Relaxed structures: R-3m SrCN2(01-12) on P63/mmc MoSe2(0001)

5 cells of SrCN2(01-12) on 12 of MoSe2(0001), with [4-1-3-1] along [11-20]; the film is strained by +3.0% and +1.1% in the plane and +0.2% along its normal. The learned potential PET-MAD placed the film on the substrate, for up to three pairs of terminations. DFT then relaxed up to 6 Å on each side of the interface, with the rest of the substrate held and the rest of the film rigid, and the same atoms of each slab alone.

The interface (30 C, 48 Mo, 60 N, 96 Se and 30 Sr atoms), relaxed in r2SCAN+rVV10:
264
Lattice="-9.9299 0 0 3.31 -11.466 0 0 0 56" pbc="T T F"
Se -4.96 -10.511 7.116
Se -1.65 -10.511 7.116
Se 1.66 -10.511 7.116
Se -6.615 -7.644 7.116
Se -3.305 -7.644 7.116
Se 0.005 -7.644 7.116
Se -8.27 -4.778 7.116
Se -4.96 -4.778 7.116
Se -1.65 -4.778 7.116
Se -6.615 -1.911 7.116
Se -3.305 -1.911 7.116
Se 0.005 -1.911 7.116
Mo -6.617 -9.556 8.771
Mo -3.307 -9.556 8.771
Mo 0.003 -9.556 8.771
Mo -4.962 -6.689 8.771
Mo -1.652 -6.689 8.771
Mo 1.658 -6.689 8.771
Mo -6.617 -3.823 8.771
Mo -3.307 -3.823 8.771
Mo 0.003 -3.823 8.771
Mo -8.272 -0.956 8.771
Mo -4.962 -0.956 8.771
Mo -1.652 -0.956 8.771
Se -4.962 -10.512 10.42
Se -1.653 -10.512 10.42
Se 1.657 -10.512 10.42
Se -6.618 -7.646 10.42
Se -3.308 -7.646 10.42
Se 0.002 -7.646 10.42
Se -8.273 -4.779 10.42
Se -4.962 -4.779 10.42
Se -1.653 -4.779 10.42
Se -6.617 -1.913 10.42
Se -3.307 -1.913 10.42
Se 0.002 -1.913 10.42
Se -6.62 -9.555 13.705
Se -3.31 -9.555 13.705
Se 0 -9.555 13.705
Se -4.965 -6.688 13.705
Se -1.655 -6.688 13.705
Se 1.655 -6.688 13.705
Se -6.62 -3.822 13.705
Se -3.31 -3.822 13.705
Se 0 -3.822 13.705
Se -8.275 -0.956 13.705
Se -4.965 -0.956 13.705
Se -1.655 -0.956 13.705
Mo -4.965 -10.51 15.364
Mo -1.655 -10.51 15.364
Mo 1.655 -10.51 15.364
Mo -6.62 -7.644 15.364
Mo -3.31 -7.644 15.364
Mo 0 -7.644 15.364
Mo -8.275 -4.777 15.364
Mo -4.965 -4.777 15.364
Mo -1.655 -4.777 15.364
Mo -6.62 -1.911 15.364
Mo -3.31 -1.911 15.364
Mo 0 -1.911 15.364
Se -6.62 -9.555 17.023
Se -3.31 -9.555 17.023
Se 0 -9.555 17.023
Se -4.965 -6.688 17.023
Se -1.655 -6.688 17.023
Se 1.655 -6.688 17.023
Se -6.62 -3.822 17.023
Se -3.31 -3.822 17.023
Se 0 -3.822 17.023
Se -8.275 -0.956 17.023
Se -4.965 -0.956 17.023
Se -1.655 -0.956 17.023
Se -4.965 -10.51 20.268
Se -1.655 -10.51 20.268
Se 1.655 -10.51 20.268
Se -6.62 -7.644 20.268
Se -3.31 -7.644 20.268
Se 0 -7.644 20.268
Se -8.275 -4.777 20.268
Se -4.965 -4.777 20.268
Se -1.655 -4.777 20.268
Se -6.62 -1.911 20.268
Se -3.31 -1.911 20.268
Se 0 -1.911 20.268
Mo -6.62 -9.555 21.927
Mo -3.31 -9.555 21.927
Mo 0 -9.555 21.927
Mo -4.965 -6.688 21.927
Mo -1.655 -6.688 21.927
Mo 1.655 -6.688 21.927
Mo -6.62 -3.822 21.927
Mo -3.31 -3.822 21.927
Mo 0 -3.822 21.927
Mo -8.275 -0.956 21.927
Mo -4.965 -0.956 21.927
Mo -1.655 -0.956 21.927
Se -4.965 -10.51 23.586
Se -1.655 -10.51 23.586
Se 1.655 -10.51 23.586
Se -6.62 -7.644 23.586
Se -3.31 -7.644 23.586
Se 0 -7.644 23.586
Se -8.275 -4.777 23.586
Se -4.965 -4.777 23.586
Se -1.655 -4.777 23.586
Se -6.62 -1.911 23.586
Se -3.31 -1.911 23.586
Se 0 -1.911 23.586
Se -6.615 -9.573 26.84
Se -0.008 -9.57 26.835
Se -1.665 -6.702 26.839
Se 1.655 -6.705 26.824
Se -6.618 -3.833 26.848
Se -3.32 -3.833 26.841
Se -0.002 -3.836 26.83
Se -8.27 -0.963 26.847
Se -1.658 -0.972 26.829
Se -3.315 -9.566 26.853
Se -4.96 -6.695 26.853
Se -4.973 -0.966 26.854
Mo -4.966 -10.523 28.513
Mo -1.658 -10.515 28.505
Mo 1.649 -10.528 28.485
Mo -6.629 -7.658 28.488
Mo -3.309 -7.66 28.511
Mo 0.003 -7.654 28.485
Mo -8.28 -4.8 28.488
Mo -4.965 -4.782 28.514
Mo -1.66 -4.785 28.487
Mo -6.631 -1.927 28.511
Mo -3.306 -1.925 28.497
Mo -0.001 -1.924 28.486
Se -6.634 -9.563 30.146
Se -1.645 -6.693 30.145
Se 1.65 -6.707 30.148
Se 0.002 -3.837 30.145
Se -4.965 -0.968 30.15
Se -1.649 -0.971 30.143
Se -3.312 -9.569 30.178
Se 0.006 -9.56 30.153
Se -4.977 -6.702 30.155
Se -6.639 -3.846 30.159
Se -3.303 -3.828 30.166
Se -8.292 -0.972 30.168
N -5.301 -10.078 33.209
N 1.334 -5.456 33.201
N -5.274 -3.181 33.211
N -1.986 -7.781 33.252
C -4.549 -11.026 33.392
Sr 2.079 -9.901 33.421
C -1.253 -8.745 33.426
Sr -4.531 -7.637 33.42
C -7.864 -6.42 33.385
Sr -1.222 -5.324 33.385
C -4.549 -4.152 33.38
Sr -7.835 -3.017 33.388
N -1.983 -0.873 33.389
C -1.243 -1.844 33.465
Sr -4.522 -0.751 33.483
N -0.514 -9.713 33.64
N -7.13 -7.393 33.592
N -3.817 -5.128 33.586
N -0.496 -2.821 33.588
N -7.103 -0.514 33.611
N -1.307 -5.201 35.949
N 2.01 -9.772 35.982
N -4.629 -7.496 35.979
N -7.927 -2.907 35.953
N -4.635 -0.618 36.039
Sr -0.603 -9.56 36.307
Sr -7.229 -7.255 36.293
Sr -3.912 -4.978 36.287
Sr -0.606 -2.679 36.288
Sr -7.235 -0.383 36.299
C 2.709 -10.701 36.385
C -3.918 -8.416 36.384
C -0.603 -6.121 36.367
C -7.22 -3.825 36.367
C -3.919 -1.545 36.415
N -3.206 -9.34 36.778
N 0.103 -7.043 36.775
N -6.511 -4.747 36.772
N -3.201 -2.477 36.78
N -9.829 -0.167 36.779
N -0.493 -9.775 38.852
N -7.113 -7.482 38.852
N -3.803 -5.189 38.852
N -0.493 -2.896 38.852
N -7.113 -0.603 38.852
C 0.23 -10.604 39.402
Sr -3.082 -9.459 39.401
C -6.39 -8.311 39.402
Sr 0.228 -7.165 39.401
C -3.08 -6.017 39.402
Sr -6.392 -4.872 39.401
C 0.23 -3.724 39.402
Sr -3.082 -2.579 39.401
C -6.39 -1.431 39.402
Sr -9.702 -0.286 39.401
N 0.952 -11.433 39.952
N -5.667 -9.14 39.952
N -2.358 -6.847 39.952
N 0.952 -4.554 39.952
N -5.668 -2.26 39.952
N -2.992 -9.752 41.977
N 0.318 -7.459 41.977
N -6.302 -5.166 41.977
N -2.992 -2.872 41.977
N -9.612 -0.579 41.977
C -2.269 -10.58 42.527
Sr -5.582 -9.435 42.526
C 1.041 -8.287 42.527
Sr -2.272 -7.142 42.526
C -5.579 -5.994 42.527
Sr 1.038 -4.849 42.526
C -2.269 -3.701 42.527
Sr -5.582 -2.555 42.526
C -8.889 -1.407 42.527
Sr -2.272 -0.262 42.526
N -1.547 -11.41 43.078
N 1.763 -9.117 43.078
N -4.857 -6.823 43.078
N -1.547 -4.53 43.078
N -8.167 -2.237 43.078
N -5.459 -9.547 45.166
N -2.149 -7.254 45.166
N 1.161 -4.961 45.166
N -5.459 -2.668 45.166
N -2.149 -0.374 45.166
C -4.752 -10.465 45.578
C -1.442 -8.172 45.578
C -8.062 -5.879 45.578
C -4.752 -3.586 45.578
C -1.442 -1.292 45.578
Sr 1.874 -9.327 45.668
Sr -4.746 -7.034 45.668
Sr -1.436 -4.741 45.668
Sr -8.056 -2.447 45.668
Sr -4.746 -0.154 45.668
N -4.044 -11.382 45.99
N -0.734 -9.088 45.99
N -7.354 -6.795 45.99
N -4.044 -4.502 45.99
N -0.734 -2.209 45.99
N 1.827 -9.252 48.348
N -4.792 -6.959 48.348
N -1.482 -4.666 48.348
N -8.102 -2.373 48.348
N -4.793 -0.08 48.348
Sr -4.088 -11.316 48.551
C 2.566 -10.214 48.609
Sr -0.778 -9.022 48.551
C -4.054 -7.921 48.609
Sr -7.398 -6.729 48.551
C -0.744 -5.628 48.609
Sr -4.088 -4.436 48.551
C -7.364 -3.335 48.609
Sr -0.778 -2.143 48.551
C -4.054 -1.042 48.609
N -6.634 -11.17 48.821
N -3.325 -8.877 48.821
N -0.014 -6.584 48.821
N -6.634 -4.29 48.821
N -3.324 -1.997 48.821

The strained slab of R-3m SrCN2(01-12) alone (30 C, 60 N and 30 Sr atoms), relaxed in r2SCAN+rVV10:
120
Lattice="-9.9299 0 0 3.31 -11.466 0 0 0 28.8" pbc="T T F"
N -5.303 -10.056 6.606
N -1.993 -7.764 6.608
N 1.316 -5.472 6.603
N -5.304 -3.179 6.595
N -1.993 -0.884 6.599
C -4.571 -11.016 6.81
C -1.261 -8.723 6.812
C -7.881 -6.43 6.81
C -4.572 -4.136 6.807
Sr -7.85 -3.036 6.849
C -1.262 -1.843 6.806
Sr -4.54 -0.743 6.849
Sr 2.081 -9.915 6.853
Sr -4.539 -7.62 6.854
Sr -1.23 -5.328 6.852
N -0.523 -9.691 7.047
N -7.142 -7.396 7.049
N -3.833 -5.101 7.05
N -0.523 -2.809 7.047
N -7.143 -0.517 7.046
N 2.013 -9.817 9.409
N -4.607 -7.523 9.41
N -1.296 -5.23 9.409
N -7.916 -2.937 9.405
N -4.607 -0.645 9.406
Sr -0.597 -9.582 9.727
Sr -7.216 -7.288 9.727
Sr -3.906 -4.995 9.727
Sr -0.594 -2.702 9.726
Sr -7.216 -0.409 9.726
C 2.719 -10.736 9.822
C -3.9 -8.443 9.821
C -0.59 -6.15 9.821
C -7.209 -3.856 9.819
C -3.9 -1.563 9.82
N -3.192 -9.367 10.224
N 0.118 -7.074 10.224
N -6.501 -4.779 10.223
N -3.19 -2.486 10.223
N -9.811 -0.193 10.223
N -0.478 -9.797 12.302
N -7.098 -7.503 12.302
N -3.788 -5.21 12.302
N -0.478 -2.917 12.302
N -7.098 -0.624 12.302
C 0.245 -10.625 12.853
Sr -3.067 -9.48 12.852
C -6.375 -8.332 12.853
Sr 0.243 -7.186 12.852
C -3.065 -6.039 12.853
Sr -6.377 -4.893 12.852
C 0.245 -3.745 12.853
Sr -3.067 -2.6 12.852
C -6.375 -1.452 12.853
Sr -9.687 -0.307 12.852
N 0.968 -11.454 13.403
N -5.652 -9.161 13.403
N -2.342 -6.868 13.403
N 0.968 -4.575 13.403
N -5.652 -2.282 13.403
N -2.977 -9.773 15.427
N 0.333 -7.48 15.427
N -6.287 -5.187 15.427
N -2.977 -2.894 15.427
N -9.597 -0.601 15.427
C -2.254 -10.602 15.978
Sr -5.566 -9.456 15.977
C 1.056 -8.309 15.978
Sr -2.256 -7.163 15.977
C -5.564 -6.015 15.978
Sr 1.054 -4.87 15.977
C -2.254 -3.722 15.978
Sr -5.566 -2.577 15.977
C -8.874 -1.429 15.978
Sr -2.256 -0.283 15.977
N -1.532 -11.431 16.528
N 1.778 -9.138 16.528
N -4.842 -6.845 16.528
N -1.532 -4.551 16.528
N -8.152 -2.258 16.528
N -5.444 -9.569 18.617
N -2.134 -7.276 18.617
N 1.176 -4.982 18.617
N -5.444 -2.689 18.617
N -2.134 -0.396 18.617
C -4.736 -10.487 19.029
C -1.426 -8.193 19.029
C -8.046 -5.9 19.029
C -4.736 -3.607 19.029
C -1.426 -1.314 19.029
Sr 1.889 -9.348 19.119
Sr -4.73 -7.055 19.119
Sr -1.42 -4.762 19.119
Sr -8.04 -2.469 19.119
Sr -4.73 -0.175 19.119
N -4.029 -11.403 19.441
N -0.719 -9.11 19.441
N -7.339 -6.816 19.441
N -4.029 -4.523 19.441
N -0.719 -2.23 19.441
N 1.843 -9.274 21.799
N -4.777 -6.98 21.799
N -1.467 -4.687 21.799
N -8.087 -2.394 21.799
N -4.777 -0.101 21.799
Sr -4.072 -11.337 22.002
Sr -0.762 -9.044 22.002
Sr -7.382 -6.75 22.002
Sr -4.072 -4.457 22.002
Sr -0.762 -2.164 22.002
C 2.581 -10.236 22.059
C -4.039 -7.942 22.059
C -0.729 -5.649 22.059
C -7.349 -3.356 22.059
C -4.039 -1.063 22.059
N -6.619 -11.191 22.272
N -3.309 -8.898 22.272
N 0.001 -6.605 22.272
N -6.619 -4.312 22.272
N -3.309 -2.019 22.272
